Relaxed surfaces of LaIr4In6 (P-6m2)

Miller indices refer to the conventional cell with roughly a = 7.8 Å, c = 4.2 Å. A slab's termination, or an adsorbate's site, needn't be the most stable one. Unless it was free, the lattice is the bulk crystal's, which may come from another functional.

A (10-10) slab (12 In, 8 Ir and 2 La atoms), relaxed in RPBE with the first 11 atoms held:
22
Lattice="4.3471 0 0 0 7.9062 0 0 0 28.0102" pbc="T T F"
In 2.174 2.261 6.59
In 2.174 5.646 6.59
Ir 0 3.953 7.433
Ir 2.174 0 8.156
In 0 1.611 8.891
In 0 6.295 8.891
In 2.174 3.953 9.44
Ir 2.174 1.473 10.661
Ir 2.174 6.434 10.661
In 0 0 11.644
La 0 3.953 12.093
In 2.174 1.693 13.406
In 2.174 6.213 13.406
Ir 0 0 14.377
Ir 2.174 3.953 15.002
In 0 2.377 15.823
In 0 5.53 15.823
In 2.174 0 16.127
Ir 2.174 2.382 17.662
Ir 2.174 5.525 17.662
La 0 0 18.488
In 0 3.953 18.664

A (10-10) slab (12 In, 8 Ir and 2 La atoms), relaxed in RPBE with the first 11 atoms held:
22
Lattice="4.3471 0 0 0 7.9062 0 0 0 28.0102" pbc="T T F"
In 0 3.953 6.852
La 0 0 7.019
Ir 2.174 2.385 7.849
Ir 2.174 5.522 7.849
In 2.174 0 9.37
In 0 2.383 9.69
In 0 5.524 9.69
Ir 2.174 3.953 10.553
Ir 0 0 11.135
In 2.174 1.66 12.093
In 2.174 6.246 12.093
La 0 3.953 13.389
In 0 0 13.867
Ir 2.174 1.49 14.849
Ir 2.174 6.416 14.849
In 2.174 3.953 16.069
In 0 1.611 16.616
In 0 6.295 16.616
Ir 2.174 0 17.349
Ir 0 3.953 18.077
In 2.174 2.259 18.918
In 2.174 5.647 18.918

A (10-10) slab with N added as an adsorbate (24 In, 16 Ir, 4 La and 1 N atoms), relaxed in RPBE with the first 22 atoms held:
45
Lattice="-8.6942 0 0 -4.3471 -7.9062 0 0 0 28.0102" pbc="T T F"
In -10.868 -5.646 6.59
In -6.521 -5.646 6.59
In -6.521 -2.261 6.59
In -2.174 -2.261 6.59
Ir -8.694 -3.953 7.433
Ir -4.347 -3.953 7.433
Ir -6.521 0 8.156
Ir -2.174 0 8.156
In -8.694 -6.295 8.891
In -4.347 -6.295 8.891
In -8.694 -1.611 8.891
In -4.347 -1.611 8.891
In -6.521 -3.953 9.44
In -2.174 -3.953 9.44
Ir -10.868 -6.434 10.661
Ir -6.521 -6.434 10.661
Ir -6.521 -1.473 10.661
Ir -2.174 -1.473 10.661
In -4.347 0 11.644
In 0 0 11.644
La -8.694 -3.953 12.093
La -4.347 -3.953 12.093
In -10.868 -6.226 13.425
In -6.521 -6.219 13.384
In -6.521 -1.68 13.425
In -2.174 -1.702 13.401
Ir -8.657 -0.011 14.385
Ir -4.385 -0.011 14.385
Ir -6.521 -3.965 14.982
Ir -2.174 -3.926 15.021
In -8.716 -5.539 15.755
In -4.325 -5.539 15.755
In -8.7 -2.358 15.829
In -4.342 -2.358 15.829
In -6.521 -7.877 16.054
In -6.521 -0.016 16.323
Ir -6.521 -5.477 17.554
Ir -10.868 -5.281 17.562
Ir -6.521 -2.593 17.559
Ir -2.173 -2.515 17.668
La -8.415 -7.814 18.675
La -4.626 -7.814 18.675
In -8.633 -4.031 18.692
In -4.409 -4.031 18.692
N -2.174 -1.052 19.033

A (10-10) slab (24 In, 16 Ir and 4 La atoms), relaxed in RPBE with the first 22 atoms held:
44
Lattice="-8.6942 0 0 -4.3471 -7.9062 0 0 0 28.0102" pbc="T T F"
In -10.868 -5.646 6.59
In -6.521 -5.646 6.59
In -6.521 -2.261 6.59
In -2.174 -2.261 6.59
Ir -8.694 -3.953 7.433
Ir -4.347 -3.953 7.433
Ir -6.521 0 8.156
Ir -2.174 0 8.156
In -8.694 -6.295 8.891
In -4.347 -6.295 8.891
In -8.694 -1.611 8.891
In -4.347 -1.611 8.891
In -6.521 -3.953 9.44
In -2.174 -3.953 9.44
Ir -10.868 -6.434 10.661
Ir -6.521 -6.434 10.661
Ir -6.521 -1.473 10.661
Ir -2.174 -1.473 10.661
In -4.347 0 11.644
In 0 0 11.644
La -8.694 -3.953 12.093
La -4.347 -3.953 12.093
In -10.868 -6.228 13.409
In -6.521 -6.229 13.409
In -6.521 -1.68 13.405
In -2.174 -1.681 13.406
Ir -8.695 -0.013 14.386
Ir -4.346 -0.013 14.386
Ir -6.521 -3.945 14.987
Ir -2.174 -3.946 14.989
In -8.693 -5.514 15.744
In -4.349 -5.514 15.744
In -8.693 -2.361 15.829
In -4.348 -2.361 15.829
In -2.174 -0.054 16.189
In -6.521 -0.049 16.184
Ir -6.521 -2.525 17.586
Ir -2.174 -2.537 17.584
Ir -10.868 -5.475 17.667
Ir -6.521 -5.478 17.668
La -8.697 -7.429 18.541
La -4.344 -7.429 18.541
In -8.691 -3.864 18.695
In -4.351 -3.864 18.695

A (10-10) slab with O added as an adsorbate (24 In, 16 Ir, 4 La and 1 O atoms), relaxed in RPBE with the first 22 atoms held:
45
Lattice="-8.6942 0 0 -4.3471 -7.9062 0 0 0 28.0102" pbc="T T F"
In -10.868 -5.646 6.59
In -6.521 -5.646 6.59
In -6.521 -2.261 6.59
In -2.174 -2.261 6.59
Ir -8.694 -3.953 7.433
Ir -4.347 -3.953 7.433
Ir -6.521 0 8.156
Ir -2.174 0 8.156
In -8.694 -6.295 8.891
In -4.347 -6.295 8.891
In -8.694 -1.611 8.891
In -4.347 -1.611 8.891
In -6.521 -3.953 9.44
In -2.174 -3.953 9.44
Ir -10.868 -6.434 10.661
Ir -6.521 -6.434 10.661
Ir -6.521 -1.473 10.661
Ir -2.174 -1.473 10.661
In -4.347 0 11.644
In 0 0 11.644
La -8.694 -3.953 12.093
La -4.347 -3.953 12.093
In -10.868 -6.203 13.438
In -6.521 -6.221 13.391
In -6.521 -1.679 13.425
In -2.174 -1.709 13.402
Ir -8.653 -0.01 14.376
Ir -4.388 -0.01 14.376
Ir -6.521 -3.966 14.992
Ir -2.174 -3.902 15.085
In -8.7 -5.548 15.766
In -4.341 -5.548 15.766
In -8.672 -2.357 15.828
In -4.369 -2.357 15.828
In -2.174 -0.009 16.041
In -6.521 -0.002 16.32
Ir -10.868 -5.315 17.548
Ir -6.521 -5.539 17.58
Ir -6.521 -2.558 17.609
Ir -2.174 -2.502 17.64
La -4.073 -0.04 18.64
La -0.274 -0.04 18.639
In -8.643 -4.058 18.67
In -4.399 -4.058 18.67
O -2.174 -0.991 19.294

A (10-10) slab with O added as an adsorbate (24 In, 16 Ir, 4 La and 1 O atoms), relaxed in RPBE with the first 22 atoms held:
45
Lattice="-8.6942 0 0 -4.3471 -7.9062 0 0 0 28.0102" pbc="T T F"
In -10.868 -5.646 6.59
In -6.521 -5.646 6.59
In -6.521 -2.261 6.59
In -2.174 -2.261 6.59
Ir -8.694 -3.953 7.433
Ir -4.347 -3.953 7.433
Ir -6.521 0 8.156
Ir -2.174 0 8.156
In -8.694 -6.295 8.891
In -4.347 -6.295 8.891
In -8.694 -1.611 8.891
In -4.347 -1.611 8.891
In -6.521 -3.953 9.44
In -2.174 -3.953 9.44
Ir -10.868 -6.434 10.661
Ir -6.521 -6.434 10.661
Ir -6.521 -1.473 10.661
Ir -2.174 -1.473 10.661
In -4.347 0 11.644
In 0 0 11.644
La -8.694 -3.953 12.093
La -4.347 -3.953 12.093
In -10.867 -6.225 13.43
In -6.52 -6.232 13.405
In -6.52 -1.681 13.43
In -2.173 -1.674 13.405
Ir -8.657 0 14.372
Ir -4.382 0 14.371
Ir -6.519 -3.98 14.994
Ir -2.172 -3.926 14.994
In -8.727 -5.565 15.774
In -4.311 -5.565 15.774
In -8.658 -2.342 15.774
In -4.38 -2.342 15.774
In -2.172 0 16.123
In -6.519 0 16.413
Ir -6.519 -5.4 17.487
Ir -2.172 -2.506 17.487
Ir -10.866 -5.319 17.573
Ir -6.519 -2.587 17.573
In -8.692 -3.953 18.656
In -4.345 -3.953 18.656
La -3.969 0 18.853
La -0.375 0 18.853
O -2.172 0 20.007

A (10-10) slab (24 In, 16 Ir and 4 La atoms), relaxed in RPBE with the first 22 atoms held:
44
Lattice="-8.6942 0 0 -4.3471 -7.9062 0 0 0 28.0102" pbc="T T F"
In -10.868 -5.646 6.59
In -6.521 -5.646 6.59
In -6.521 -2.261 6.59
In -2.174 -2.261 6.59
Ir -8.694 -3.953 7.433
Ir -4.347 -3.953 7.433
Ir -6.521 0 8.156
Ir -2.174 0 8.156
In -8.694 -6.295 8.891
In -4.347 -6.295 8.891
In -8.694 -1.611 8.891
In -4.347 -1.611 8.891
In -6.521 -3.953 9.44
In -2.174 -3.953 9.44
Ir -10.868 -6.434 10.661
Ir -6.521 -6.434 10.661
Ir -6.521 -1.473 10.661
Ir -2.174 -1.473 10.661
In -4.347 0 11.644
In 0 0 11.644
La -8.694 -3.953 12.093
La -4.347 -3.953 12.093
In -10.868 -6.213 13.409
In -6.521 -6.212 13.408
In -6.521 -1.694 13.409
In -2.173 -1.694 13.408
Ir -8.691 0 14.38
Ir -4.35 0 14.38
Ir -6.52 -3.954 15.014
Ir -2.173 -3.952 15.014
In -8.694 -5.533 15.823
In -4.346 -5.533 15.823
In -8.694 -2.373 15.823
In -4.347 -2.373 15.823
In -6.521 0 16.138
In -2.173 0 16.125
Ir -10.868 -5.505 17.661
Ir -6.52 -5.518 17.665
Ir -6.52 -2.401 17.661
Ir -2.173 -2.388 17.665
La -4.336 0 18.489
La -0.011 0 18.489
In -8.694 -3.953 18.676
In -4.347 -3.953 18.676

A (10-10) slab (24 In, 16 Ir and 4 La atoms), relaxed in RPBE with the first 22 atoms held:
44
Lattice="-8.6942 0 0 -4.3471 -7.9062 0 0 0 28.0102" pbc="T T F"
In -10.868 -5.646 6.59
In -6.521 -5.646 6.59
In -6.521 -2.261 6.59
In -2.174 -2.261 6.59
Ir -8.694 -3.953 7.433
Ir -4.347 -3.953 7.433
Ir -6.521 0 8.156
Ir -2.174 0 8.156
In -8.694 -6.295 8.891
In -4.347 -6.295 8.891
In -8.694 -1.611 8.891
In -4.347 -1.611 8.891
In -6.521 -3.953 9.44
In -2.174 -3.953 9.44
Ir -10.868 -6.434 10.661
Ir -6.521 -6.434 10.661
Ir -6.521 -1.473 10.661
Ir -2.174 -1.473 10.661
In -4.347 0 11.644
In 0 0 11.644
La -8.694 -3.953 12.093
La -4.347 -3.953 12.093
In -10.868 -6.203 13.403
In -6.521 -6.235 13.409
In -6.521 -1.664 13.4
In -2.174 -1.699 13.415
Ir -4.331 -0.005 14.386
Ir -0.016 -0.005 14.386
Ir -10.868 -3.956 15.02
Ir -6.521 -3.929 14.96
In -8.656 -5.507 15.772
In -4.386 -5.507 15.772
In -8.658 -2.353 15.856
In -4.384 -2.353 15.856
In -10.868 -7.861 16.114
In -2.174 -0.094 16.198
Ir -10.868 -5.445 17.643
Ir -2.174 -2.61 17.573
Ir -6.521 -5.592 17.718
Ir -6.521 -2.264 17.706
La -8.76 -7.556 18.522
La -4.281 -7.556 18.522
In -8.608 -3.879 18.683
In -4.434 -3.879 18.683

A (10-11) slab (18 In, 12 Ir and 3 La atoms), relaxed in RPBE with the first 14 atoms held:
33
Lattice="7.9062 0 0 3.9531 8.1104 0 0 0 26.5909" pbc="T T F"
Ir 7.906 1.077 11.431
In 3.953 5.039 11.49
La 7.906 4.66 11.731
In 7.906 8.06 12.147
Ir 5.426 7.034 12.798
Ir 10.387 7.034 12.798
Ir 3.953 2.733 12.954
In 1.587 1.58 13.686
In 6.319 1.58 13.686
In 5.613 4.708 14.275
In 10.199 4.708 14.275
Ir 7.906 3.407 15.101
In 3.953 7.369 15.16
La 7.906 6.99 15.401
In 3.953 3.143 8.067
In 7.906 6.221 8.221
La 7.906 2.832 8.468
Ir 3.953 0.604 9.324
Ir 5.877 4.701 9.339
Ir 9.935 4.701 9.339
In 5.564 7.404 9.969
In 10.249 7.404 9.969
In 2.314 2.345 10.732
In 5.592 2.345 10.732
In 3.953 2.228 16.236
Ir 1.367 1.379 16.413
Ir 6.539 1.379 16.413
Ir 3.953 5.112 16.644
In 6.291 3.93 17.415
In 9.522 3.93 17.415
Ir 7.906 6.021 17.98
In 5.538 7.268 17.974
In 10.275 7.268 17.974

A (10-11) slab (18 In, 12 Ir and 3 La atoms), relaxed in RPBE with the first 17 atoms held:
33
Lattice="7.9062 0 0 3.9531 8.1104 0 0 0 26.5909" pbc="T T F"
In 3.953 3.143 6.817
In 7.906 6.221 6.971
La 7.906 2.832 7.218
Ir 3.953 0.604 8.074
Ir 5.877 4.701 8.089
Ir 9.935 4.701 8.089
In 5.564 7.404 8.719
In 10.249 7.404 8.719
In 2.314 2.345 9.482
In 5.592 2.345 9.482
Ir 7.906 1.077 10.181
In 3.953 5.039 10.24
La 7.906 4.66 10.481
In 7.906 8.06 10.897
Ir 5.426 7.034 11.548
Ir 10.387 7.034 11.548
Ir 3.953 2.733 11.704
In 1.617 1.573 12.463
In 6.289 1.573 12.463
In 2.358 4.692 13.069
In 5.548 4.692 13.069
Ir 7.906 3.479 13.8
In 3.953 7.382 13.882
La 7.906 6.915 14.209
In 3.953 2.189 15.092
Ir 1.346 1.416 15.17
Ir 6.561 1.416 15.17
Ir 3.953 5.148 15.431
In 6.301 3.956 16.165
In 9.511 3.956 16.165
In 5.538 7.305 16.734
In 10.274 7.305 16.734
Ir 7.906 6.04 16.791

A (10-11) slab with N added as an adsorbate (18 In, 12 Ir, 3 La and 1 N atoms), relaxed in RPBE with the first 16 atoms held:
34
Lattice="7.9062 0 0 3.9531 8.1104 0 0 0 26.5909" pbc="T T F"
Ir 7.906 6.021 7.361
In 5.538 7.268 7.366
In 10.275 7.268 7.366
In 6.291 3.93 7.926
In 9.522 3.93 7.926
Ir 3.953 5.112 8.696
Ir 1.367 1.379 8.928
Ir 6.539 1.379 8.928
In 3.953 2.228 9.105
La 7.906 6.99 9.94
Ir 7.906 3.407 10.24
In 3.953 7.369 10.181
In 5.613 4.708 11.066
In 10.199 4.708 11.066
In 1.587 1.58 11.655
In 6.319 1.58 11.655
Ir 3.953 2.775 12.322
Ir 5.412 7.033 12.565
Ir 10.4 7.033 12.565
In 7.906 8.07 13.176
La 7.906 4.694 13.588
Ir 7.906 0.952 13.994
In 3.953 5.065 13.994
In 2.319 2.358 14.558
In 5.588 2.358 14.558
In 5.689 7.354 15.38
In 10.123 7.354 15.38
Ir 6.034 4.716 15.983
Ir 9.778 4.716 15.983
Ir 3.953 0.748 16.11
N 7.906 4.346 16.528
La 7.906 2.116 16.852
In 3.953 3.308 17.188
In 7.906 6.608 17.716

A (10-11) slab with N added as an adsorbate (18 In, 12 Ir, 3 La and 1 N atoms), relaxed in RPBE with the first 16 atoms held:
34
Lattice="7.9062 0 0 3.9531 8.1104 0 0 0 26.5909" pbc="T T F"
Ir 7.906 6.021 7.361
In 5.538 7.268 7.366
In 10.275 7.268 7.366
In 6.291 3.93 7.926
In 9.522 3.93 7.926
Ir 3.953 5.112 8.696
Ir 1.367 1.379 8.928
Ir 6.539 1.379 8.928
In 3.953 2.228 9.105
La 7.906 6.99 9.94
Ir 7.906 3.407 10.24
In 3.953 7.369 10.181
In 5.613 4.708 11.066
In 10.199 4.708 11.066
In 1.587 1.58 11.655
In 6.319 1.58 11.655
Ir 3.953 2.794 12.399
Ir 5.415 7.032 12.573
Ir 10.398 7.032 12.573
In 3.953 0.017 13.177
La 7.906 4.725 13.482
Ir 7.906 0.882 14.014
In 3.953 5.075 14.021
In 2.237 2.397 14.601
In 5.669 2.397 14.601
In 5.808 7.255 15.374
In 10.005 7.255 15.374
Ir 3.953 0.869 16.107
Ir 6.412 4.657 16.098
Ir 9.401 4.657 16.098
La 7.906 1.756 16.931
In 3.953 3.677 16.958
N 7.906 3.978 17.151
In 7.906 6.829 17.833

A (10-11) slab (18 In, 12 Ir and 3 La atoms), relaxed in RPBE with the first 16 atoms held:
33
Lattice="7.9062 0 0 3.9531 8.1104 0 0 0 26.5909" pbc="T T F"
Ir 7.906 6.021 7.361
In 5.538 7.268 7.366
In 10.275 7.268 7.366
In 6.291 3.93 7.926
In 9.522 3.93 7.926
Ir 3.953 5.112 8.696
Ir 1.367 1.379 8.928
Ir 6.539 1.379 8.928
In 3.953 2.228 9.105
La 7.906 6.99 9.94
Ir 7.906 3.407 10.24
In 3.953 7.369 10.181
In 5.613 4.708 11.066
In 10.199 4.708 11.066
In 1.587 1.58 11.655
In 6.319 1.58 11.655
Ir 3.953 2.772 12.311
Ir 5.422 7.034 12.565
Ir 10.391 7.034 12.565
In 7.906 8.065 13.189
La 7.906 4.726 13.648
In 3.953 5.064 13.916
Ir 7.906 1.051 13.964
In 2.324 2.362 14.573
In 5.582 2.362 14.573
In 5.581 7.417 15.402
In 10.231 7.417 15.402
Ir 3.953 0.625 16.024
Ir 5.892 4.703 16.006
Ir 9.92 4.703 16.006
La 7.906 2.783 16.846
In 7.906 6.22 17.148
In 3.953 3.158 17.27

A (10-11) slab with O added as an adsorbate (18 In, 12 Ir, 3 La and 1 O atoms), relaxed in RPBE with the first 16 atoms held:
34
Lattice="7.9062 0 0 3.9531 8.1104 0 0 0 26.5909" pbc="T T F"
Ir 7.906 6.021 7.361
In 5.538 7.268 7.366
In 10.275 7.268 7.366
In 6.291 3.93 7.926
In 9.522 3.93 7.926
Ir 3.953 5.112 8.696
Ir 1.367 1.379 8.928
Ir 6.539 1.379 8.928
In 3.953 2.228 9.105
La 7.906 6.99 9.94
Ir 7.906 3.407 10.24
In 3.953 7.369 10.181
In 5.613 4.708 11.066
In 10.199 4.708 11.066
In 1.587 1.58 11.655
In 6.319 1.58 11.655
Ir 3.946 2.766 12.312
Ir 10.396 7.054 12.527
Ir 5.396 7.033 12.56
In 7.896 8.045 13.165
La 7.949 4.707 13.754
In 3.918 5.05 13.92
Ir 7.903 1.051 13.963
In 2.335 2.327 14.609
In 5.578 2.359 14.572
In 5.555 7.38 15.381
In 10.238 7.364 15.364
Ir 3.962 0.543 15.982
Ir 10.026 4.725 16.03
Ir 5.78 4.668 16.072
La 7.85 2.585 17.025
In 7.824 6.159 17.086
In 4.03 2.919 17.394
O 1.749 3.471 17.732

A (10-11) slab with O added as an adsorbate (18 In, 12 Ir, 3 La and 1 O atoms), relaxed in RPBE with the first 16 atoms held:
34
Lattice="7.9062 0 0 3.9531 8.1104 0 0 0 26.5909" pbc="T T F"
Ir 7.906 6.021 7.361
In 5.538 7.268 7.366
In 10.275 7.268 7.366
In 6.291 3.93 7.926
In 9.522 3.93 7.926
Ir 3.953 5.112 8.696
Ir 1.367 1.379 8.928
Ir 6.539 1.379 8.928
In 3.953 2.228 9.105
La 7.906 6.99 9.94
Ir 7.906 3.407 10.24
In 3.953 7.369 10.181
In 5.613 4.708 11.066
In 10.199 4.708 11.066
In 1.587 1.58 11.655
In 6.319 1.58 11.655
Ir 3.948 2.751 12.348
Ir 10.404 7.047 12.544
Ir 5.417 7.033 12.557
In 7.904 8.06 13.179
La 7.875 4.677 13.683
Ir 7.938 1.04 13.937
In 3.937 5.045 13.864
In 5.616 2.328 14.609
In 2.296 2.389 14.724
In 5.577 7.45 15.417
In 10.304 7.366 15.372
Ir 5.956 4.78 15.798
Ir 3.998 0.54 15.964
Ir 2.445 4.71 16.174
In 8.09 6.075 16.98
La 7.743 2.627 17.287
In 4.244 3.011 17.414
O 6.089 2.587 18.477

A (10-11) slab with O added as an adsorbate (18 In, 12 Ir, 3 La and 1 O atoms), relaxed in RPBE with the first 16 atoms held:
34
Lattice="7.9062 0 0 3.9531 8.1104 0 0 0 26.5909" pbc="T T F"
Ir 7.906 6.021 7.361
In 5.538 7.268 7.366
In 10.275 7.268 7.366
In 6.291 3.93 7.926
In 9.522 3.93 7.926
Ir 3.953 5.112 8.696
Ir 1.367 1.379 8.928
Ir 6.539 1.379 8.928
In 3.953 2.228 9.105
La 7.906 6.99 9.94
Ir 7.906 3.407 10.24
In 3.953 7.369 10.181
In 5.613 4.708 11.066
In 10.199 4.708 11.066
In 1.587 1.58 11.655
In 6.319 1.58 11.655
Ir 3.953 2.762 12.337
Ir 5.401 7.026 12.603
Ir 10.412 7.026 12.603
In 7.906 8.041 13.209
La 7.906 4.679 13.712
Ir 7.906 0.958 13.857
In 3.953 5.042 13.973
In 2.287 2.319 14.576
In 5.619 2.319 14.576
In 5.552 7.421 15.558
In 10.26 7.421 15.558
Ir 5.95 4.694 15.921
Ir 9.862 4.694 15.921
Ir 3.953 0.629 16.023
La 7.906 2.256 17.012
O 7.906 0.153 17.065
In 3.953 3.22 17.203
In 7.906 6.165 17.158

A (20-21) slab (24 In, 16 Ir and 4 La atoms), relaxed in RPBE with the first 20 atoms held:
44
Lattice="7.9062 0 0 3.9531 11.0666 0 0 0 25.5107" pbc="T T F"
In 7.906 10.176 10.671
In 2.293 4.304 11.101
In 5.613 4.304 11.101
In 3.953 7.108 11.053
La 7.906 6.83 11.406
In 1.587 1.158 11.583
In 6.319 1.158 11.583
Ir 5.426 9.424 11.626
Ir 10.387 9.424 11.626
Ir 7.906 3.351 12.312
Ir 3.953 5.418 13.199
In 3.953 2.525 13.361
In 3.953 10.524 13.743
In 5.613 7.719 13.791
In 10.199 7.719 13.791
La 7.906 10.246 14.096
Ir 1.473 1.773 14.315
Ir 6.434 1.773 14.315
In 6.319 4.573 14.272
In 9.494 4.573 14.272
In 7.906 7.247 7.628
Ir 7.906 9.967 7.938
In 3.953 4.354 8.312
In 2.242 0.984 8.396
In 5.665 0.984 8.396
La 7.906 4.001 8.786
In 5.53 8.907 8.84
In 10.282 8.907 8.84
Ir 5.874 6.157 9.124
Ir 9.939 6.157 9.124
Ir 7.906 0.022 9.576
Ir 3.953 2.147 10.353
Ir 7.906 6.781 14.966
Ir 3.953 8.799 15.88
In 1.503 0.02 16.514
In 6.403 0.02 16.514
La 3.953 2.477 16.512
In 3.953 5.937 16.461
In 7.906 2.803 16.584
Ir 6.6 5.258 16.856
Ir 9.212 5.258 16.856
In 6.307 7.981 17.027
In 9.505 7.981 17.027
Ir 7.906 10.216 16.956

A (20-21) slab (24 In, 16 Ir and 4 La atoms), relaxed in RPBE with the first 22 atoms held:
44
Lattice="7.9062 0 0 3.9531 11.0666 0 0 0 25.5107" pbc="T T F"
In 7.906 7.247 6.378
Ir 7.906 9.967 6.688
In 2.242 0.984 7.146
In 5.665 0.984 7.146
In 3.953 4.354 7.062
La 7.906 4.001 7.536
In 5.53 8.907 7.59
In 10.282 8.907 7.59
Ir 5.874 6.157 7.874
Ir 9.939 6.157 7.874
Ir 7.906 0.022 8.326
Ir 3.953 2.147 9.103
In 7.906 10.176 9.421
In 3.953 7.108 9.803
In 2.293 4.304 9.851
In 5.613 4.304 9.851
La 7.906 6.83 10.156
In 1.587 1.158 10.333
In 6.319 1.158 10.333
Ir 5.426 9.424 10.376
Ir 10.387 9.424 10.376
Ir 7.906 3.351 11.062
In 3.953 2.427 11.914
Ir 3.953 5.379 11.908
In 3.953 10.508 12.484
In 5.56 7.677 12.558
In 10.252 7.677 12.558
In 1.625 4.535 12.982
In 6.281 4.535 12.982
La 7.906 10.112 12.97
Ir 1.499 1.768 13.102
Ir 6.407 1.768 13.102
Ir 7.906 6.758 13.675
Ir 3.953 8.806 14.652
La 3.953 2.489 15.11
In 1.503 0.018 15.301
In 6.403 0.018 15.301
In 7.906 2.816 15.304
In 3.953 5.944 15.254
Ir 6.597 5.263 15.555
Ir 9.215 5.263 15.555
In 6.318 7.972 15.78
In 9.495 7.972 15.78
Ir 7.906 10.199 15.776

A (20-21) slab with N added as an adsorbate (24 In, 16 Ir, 4 La and 1 N atoms), relaxed in RPBE with the first 22 atoms held:
45
Lattice="7.9062 0 0 3.9531 11.0666 0 0 0 25.5107" pbc="T T F"
In 7.906 7.247 6.378
Ir 7.906 9.967 6.688
In 2.242 0.984 7.146
In 5.665 0.984 7.146
In 3.953 4.354 7.062
La 7.906 4.001 7.536
In 5.53 8.907 7.59
In 10.282 8.907 7.59
Ir 5.874 6.157 7.874
Ir 9.939 6.157 7.874
Ir 7.906 0.022 8.326
Ir 3.953 2.147 9.103
In 7.906 10.176 9.421
In 3.953 7.108 9.803
In 2.293 4.304 9.851
In 5.613 4.304 9.851
La 7.906 6.83 10.156
In 1.587 1.158 10.333
In 6.319 1.158 10.333
Ir 5.426 9.424 10.376
Ir 10.387 9.424 10.376
Ir 7.906 3.351 11.062
In 3.95 2.453 11.911
Ir 3.955 5.375 11.921
In 3.955 10.512 12.487
In 5.566 7.677 12.556
In 10.26 7.673 12.558
La 7.922 10.149 12.935
In 1.62 4.536 13.021
In 6.297 4.543 13.014
Ir 1.526 1.755 13.068
Ir 6.371 1.754 13.076
Ir 7.913 6.73 13.645
Ir 3.962 8.799 14.65
La 4.009 2.516 15.13
In 7.912 2.72 15.187
In 1.528 0.018 15.306
In 6.414 0.004 15.325
In 3.946 5.921 15.427
Ir 6.547 5.189 15.729
Ir 9.239 5.213 15.73
In 6.33 7.953 15.713
In 9.498 7.959 15.72
Ir 7.918 10.178 15.722
N 7.898 4.944 16.994

A (20-21) slab with N added as an adsorbate (24 In, 16 Ir, 4 La and 1 N atoms), relaxed in RPBE with the first 22 atoms held:
45
Lattice="7.9062 0 0 3.9531 11.0666 0 0 0 25.5107" pbc="T T F"
In 7.906 7.247 6.378
Ir 7.906 9.967 6.688
In 2.242 0.984 7.146
In 5.665 0.984 7.146
In 3.953 4.354 7.062
La 7.906 4.001 7.536
In 5.53 8.907 7.59
In 10.282 8.907 7.59
Ir 5.874 6.157 7.874
Ir 9.939 6.157 7.874
Ir 7.906 0.022 8.326
Ir 3.953 2.147 9.103
In 7.906 10.176 9.421
In 3.953 7.108 9.803
In 2.293 4.304 9.851
In 5.613 4.304 9.851
La 7.906 6.83 10.156
In 1.587 1.158 10.333
In 6.319 1.158 10.333
Ir 5.426 9.424 10.376
Ir 10.387 9.424 10.376
Ir 7.906 3.351 11.062
In 3.941 2.471 11.971
Ir 3.97 5.399 11.963
In 5.59 7.731 12.545
In 10.229 7.714 12.549
In 3.958 10.516 12.492
In 9.5 4.58 12.944
Ir 6.411 1.77 13.047
In 6.311 4.552 13.016
La 7.916 10.198 12.979
Ir 1.469 1.807 13.09
Ir 7.91 6.772 13.72
Ir 3.972 8.832 14.672
In 4.119 6.04 14.955
In 6.402 0.036 15.306
In 1.522 0.056 15.288
La 3.931 2.632 15.283
In 7.807 2.771 15.279
Ir 9.262 5.223 15.607
Ir 6.694 5.265 15.649
In 9.519 7.99 15.745
In 6.334 8.004 15.843
Ir 7.915 10.213 15.77
N 2.833 4.401 16.305

A (20-21) slab with N added as an adsorbate (24 In, 16 Ir, 4 La and 1 N atoms), relaxed in RPBE with the first 22 atoms held:
45
Lattice="7.9062 0 0 3.9531 11.0666 0 0 0 25.5107" pbc="T T F"
In 6.307 7.981 7.234
In 9.505 7.981 7.234
Ir 7.906 10.216 7.305
Ir 6.6 5.258 7.404
Ir 9.212 5.258 7.404
In 1.503 0.02 7.746
In 6.403 0.02 7.746
La 3.953 2.477 7.748
In 7.906 2.803 7.676
In 3.953 5.937 7.799
Ir 3.953 8.799 8.38
Ir 7.906 6.781 9.294
Ir 1.473 1.773 9.945
Ir 6.434 1.773 9.945
In 6.319 4.573 9.989
In 9.494 4.573 9.989
La 7.906 10.246 10.165
In 5.613 7.719 10.47
In 10.199 7.719 10.47
In 3.953 10.524 10.518
In 3.953 2.525 10.9
Ir 3.953 5.418 11.062
Ir 7.906 3.264 11.925
In 1.68 1.126 12.689
In 6.226 1.126 12.689
Ir 5.405 9.431 12.652
Ir 10.408 9.431 12.652
La 7.906 6.904 12.797
In 2.322 4.318 13.019
In 5.585 4.318 13.019
In 3.953 7.083 13.315
In 7.906 10.198 13.612
Ir 3.953 2.187 13.999
Ir 3.953 10.997 14.675
La 7.906 3.289 15.052
Ir 6.052 6.137 15.123
Ir 9.76 6.137 15.123
N 7.906 5.663 15.436
In 5.583 8.818 15.419
In 10.23 8.818 15.419
In 3.953 4.409 15.766
In 2.275 0.846 15.928
In 5.631 0.846 15.928
Ir 7.906 9.864 16.38
In 7.906 7.34 17.459

A (20-21) slab with O added as an adsorbate (24 In, 16 Ir, 4 La and 1 O atoms), relaxed in RPBE with the first 22 atoms held:
45
Lattice="7.9062 0 0 3.9531 11.0666 0 0 0 25.5107" pbc="T T F"
In 6.307 7.981 7.234
In 9.505 7.981 7.234
Ir 7.906 10.216 7.305
Ir 6.6 5.258 7.404
Ir 9.212 5.258 7.404
In 1.503 0.02 7.746
In 6.403 0.02 7.746
La 3.953 2.477 7.748
In 7.906 2.803 7.676
In 3.953 5.937 7.799
Ir 3.953 8.799 8.38
Ir 7.906 6.781 9.294
Ir 1.473 1.773 9.945
Ir 6.434 1.773 9.945
In 6.319 4.573 9.989
In 9.494 4.573 9.989
La 7.906 10.246 10.165
In 5.613 7.719 10.47
In 10.199 7.719 10.47
In 3.953 10.524 10.518
In 3.953 2.525 10.9
Ir 3.953 5.418 11.062
Ir 7.922 3.333 11.906
Ir 5.445 9.441 12.636
Ir 10.408 9.479 12.641
In 1.612 1.152 12.688
In 6.277 1.195 12.714
La 7.927 6.838 12.914
In 5.612 4.315 13.039
In 2.279 4.302 13.141
In 3.923 7.15 13.209
In 7.924 10.229 13.582
Ir 3.934 2.151 13.864
Ir 7.889 0.013 14.666
Ir 5.891 6.26 14.966
Ir 2.267 6.122 15.205
In 5.543 8.938 15.443
In 10.309 8.882 15.418
La 7.736 3.691 15.608
In 2.261 0.937 15.86
In 4.186 4.218 15.876
In 5.684 0.957 15.984
Ir 7.939 9.915 16.306
In 7.99 7.143 16.489
O 6.017 3.021 16.744
